Relaxed crystal structures

LiBiSi2O6 (C2/c), relaxed in r2SCAN:
{"group": "C2/c", "cell": {"a": 10.272, "b": 9.795, "c": 5.437, "beta": 109.52}, "sites": [["Li", "4e", 0, 0.2477, 0.25], ["Bi", "4e", 0, 0.8733, 0.25], ["Si", "8f", 0.2005, 0.4152, 0.7119], ["O", "8f", 0.106, 0.281, 0.6128], ["O", "8f", 0.1352, 0.1159, 0.1873], ["O", "8f", 0.1628, 0.4835, 0.9564]]}

Ca2BiO2(PO4) (Cmc21), relaxed in r2SCAN:
{"group": "Cmc2_1", "cell": {"a": 8.747, "b": 11.773, "c": 5.468}, "sites": [["Ca", "8b", 0.1959, 0.1085, 0], ["Bi", "4a", 0, 0.4077, 0.0083], ["P", "4a", 0, 0.1814, 0.4524], ["O", "4a", 0, 0.0622, 0.3298], ["O", "4a", 0, 0.1751, 0.7333], ["O", "8b", 0.1537, 0.4985, 0.7487], ["O", "8b", 0.1453, 0.2427, 0.3587]]}
